Relaxed surfaces of Pb2O3 (P21/c)

Miller indices refer to the conventional cell with roughly a = 7.6 Å, b = 5.7 Å, c = 7.9 Å, beta = 112.9°. A slab's termination, or an adsorbate's site, needn't be the most stable one. Unless it was free, the lattice is the bulk crystal's, which may come from another functional.

A (100) slab (24 O and 16 Pb atoms), relaxed in r2SCAN:
40
Lattice="5.673 0 0 0 7.8786 0 0 0 26.8392" pbc="T T F"
Pb 1.366 1.97 6.124
Pb 1.457 5.912 6.12
O 3.361 1.111 6.213
O 5.139 5.047 6.204
O 2.241 3.845 7.305
O 0.582 7.777 7.304
Pb 4.238 0.625 7.975
Pb 4.259 4.564 7.967
O 5.399 2.602 8.133
O 3.104 6.539 8.139
O 2.44 1.349 9.195
O 0.38 5.289 9.189
Pb 1.436 3.346 9.329
Pb 1.387 7.283 9.328
O 5.086 0.146 9.918
O 3.413 4.088 9.918
O 0.699 2.978 11.276
Pb 4.305 6.226 11.34
O 2.119 6.9 11.276
Pb 4.193 2.297 11.352
Pb 1.469 0.676 12.989
Pb 1.357 4.625 13.003
O 3.546 3.958 13.063
O 4.965 7.871 13.063
O 0.576 2.827 14.421
O 2.25 6.768 14.423
Pb 4.276 3.57 15.012
Pb 4.226 7.506 15.011
O 3.224 1.627 15.143
O 5.285 5.564 15.151
O 0.261 0.373 16.209
O 2.558 4.315 16.198
Pb 1.425 2.352 16.366
Pb 1.404 6.291 16.376
O 5.08 3.079 17.036
O 3.422 7.007 17.035
O 2.305 1.867 18.126
O 0.526 5.804 18.138
Pb 4.3 1.006 18.215
Pb 4.206 4.942 18.223

A (100) slab with H added as an adsorbate (1 H, 24 O and 16 Pb atoms, net moment 1 μB), relaxed in r2SCAN with the first 14 atoms held:
41
Lattice="5.673 0 0 0 7.8786 0 0 0 26.8392" pbc="T T F"
Pb 1.366 1.97 6.124
Pb 1.457 5.912 6.12
O 3.361 1.111 6.213
O 5.139 5.047 6.204
O 2.241 3.845 7.305
O 0.582 7.777 7.304
Pb 4.238 0.625 7.975
Pb 4.259 4.564 7.967
O 5.399 2.602 8.133
O 3.104 6.539 8.139
O 2.44 1.349 9.195
O 0.38 5.289 9.189
Pb 1.436 3.346 9.329
Pb 1.387 7.283 9.328
O 5.097 0.169 9.913
O 3.414 4.102 9.92
O 0.713 2.979 11.294
O 2.098 6.868 11.289
Pb 4.183 2.32 11.362
Pb 4.301 6.224 11.36
Pb 1.491 0.666 12.975
O 3.544 4.043 12.96
Pb 1.368 4.615 12.963
O 4.984 0.067 13.1
O 2.296 6.786 14.446
O 0.629 2.777 14.562
Pb 4.303 3.72 15.025
O 5.393 5.726 15.126
Pb 4.24 7.6 15.062
O 3.283 1.671 15.222
Pb 1.481 2.203 16.426
Pb 1.474 6.237 16.387
O 0.283 0.365 16.485
O 2.469 4.267 16.518
O 3.394 7.068 17.019
O 5.269 3.383 17.39
H 0.014 4.246 17.658
O 0.482 5.897 18.192
O 2.361 2.03 18.283
Pb 4.906 7.724 18.505
Pb 3.326 3.927 18.61

A (100) slab with H added as an adsorbate (1 H, 24 O and 16 Pb atoms, net moment 1 μB), relaxed in r2SCAN with the first 14 atoms held:
41
Lattice="5.673 0 0 0 7.8786 0 0 0 26.8392" pbc="T T F"
Pb 1.366 1.97 6.124
Pb 1.457 5.912 6.12
O 3.361 1.111 6.213
O 5.139 5.047 6.204
O 2.241 3.845 7.305
O 0.582 7.777 7.304
Pb 4.238 0.625 7.975
Pb 4.259 4.564 7.967
O 5.399 2.602 8.133
O 3.104 6.539 8.139
O 2.44 1.349 9.195
O 0.38 5.289 9.189
Pb 1.436 3.346 9.329
Pb 1.387 7.283 9.328
O 5.103 0.19 9.91
O 3.426 4.065 9.922
Pb 4.172 2.303 11.335
O 0.695 3.001 11.286
O 2.097 6.852 11.282
Pb 4.272 6.168 11.351
O 3.49 4.091 12.895
Pb 1.314 4.603 12.958
Pb 1.442 0.584 13.066
O 4.963 7.68 13.22
O 0.578 2.806 14.4
O 2.213 6.698 14.579
Pb 4.231 3.6 14.989
O 3.113 1.61 15.148
Pb 4.167 7.543 15.156
O 5.109 5.639 15.829
O 0.241 0.413 16.269
Pb 1.305 2.267 16.353
O 2.26 4.382 16.502
Pb 1.421 6.48 16.576
O 5.068 3.045 17.149
O 3.355 7.341 17.181
H 2.316 4.123 17.446
O 2.221 2.228 18.189
Pb 4.528 5.185 18.206
Pb 4.142 1.288 18.443
O 0.802 6.023 18.466

A (100) slab with H added as an adsorbate (1 H, 24 O and 16 Pb atoms, net moment 1 μB), relaxed in r2SCAN with the first 14 atoms held:
41
Lattice="5.673 0 0 0 7.8786 0 0 0 26.8392" pbc="T T F"
Pb 1.366 1.97 6.124
Pb 1.457 5.912 6.12
O 3.361 1.111 6.213
O 5.139 5.047 6.204
O 2.241 3.845 7.305
O 0.582 7.777 7.304
Pb 4.238 0.625 7.975
Pb 4.259 4.564 7.967
O 5.399 2.602 8.133
O 3.104 6.539 8.139
O 2.44 1.349 9.195
O 0.38 5.289 9.189
Pb 1.436 3.346 9.329
Pb 1.387 7.283 9.328
O 5.086 0.163 9.924
O 3.414 4.079 9.926
O 0.698 2.948 11.276
Pb 4.297 6.242 11.347
O 2.127 6.917 11.263
Pb 4.181 2.285 11.357
Pb 1.456 0.671 13.009
Pb 1.338 4.559 12.997
O 3.527 3.936 13.129
O 4.964 7.848 13.088
O 0.57 2.772 14.378
O 2.236 6.763 14.439
Pb 4.329 3.534 15.039
Pb 4.201 7.472 15.042
O 5.321 5.56 15.14
O 3.304 1.585 15.207
O 0.238 0.281 16.315
Pb 1.472 2.273 16.446
O 2.561 4.3 16.364
Pb 1.401 6.181 16.372
O 5.14 3.289 17.039
O 3.383 6.861 17.057
O 0.342 6.104 18.228
Pb 4.097 4.828 18.251
Pb 5.047 0.287 18.438
O 1.562 1.354 18.63
H 1.535 2.079 19.27

A (100) slab with H added as an adsorbate (1 H, 24 O and 16 Pb atoms, net moment 1 μB), relaxed in r2SCAN with the first 14 atoms held:
41
Lattice="5.673 0 0 0 7.8786 0 0 0 26.8392" pbc="T T F"
Pb 1.366 1.97 6.124
Pb 1.457 5.912 6.12
O 3.361 1.111 6.213
O 5.139 5.047 6.204
O 2.241 3.845 7.305
O 0.582 7.777 7.304
Pb 4.238 0.625 7.975
Pb 4.259 4.564 7.967
O 5.399 2.602 8.133
O 3.104 6.539 8.139
O 2.44 1.349 9.195
O 0.38 5.289 9.189
Pb 1.436 3.346 9.329
Pb 1.387 7.283 9.328
O 5.089 0.143 9.926
O 3.414 4.091 9.925
O 0.698 2.998 11.273
Pb 4.319 6.217 11.341
O 2.121 6.871 11.269
Pb 4.202 2.321 11.385
Pb 1.492 0.625 12.941
Pb 1.392 4.621 13.006
O 3.562 3.939 13.116
O 4.979 7.871 13.095
O 0.581 2.822 14.411
O 2.252 6.758 14.363
Pb 4.179 7.488 15.011
Pb 4.326 3.577 15.081
O 3.229 1.643 15.153
O 5.241 5.562 15.169
O 0.228 0.395 16.338
Pb 1.441 2.229 16.31
O 2.596 4.219 16.288
Pb 1.364 6.256 16.438
O 3.381 7.222 17.022
O 5.21 3.02 17.103
Pb 4.418 0.91 18.24
O 2.461 2.127 18.182
H 0.477 4.364 18.154
Pb 3.206 4.233 18.508
O 1.042 5.081 18.511
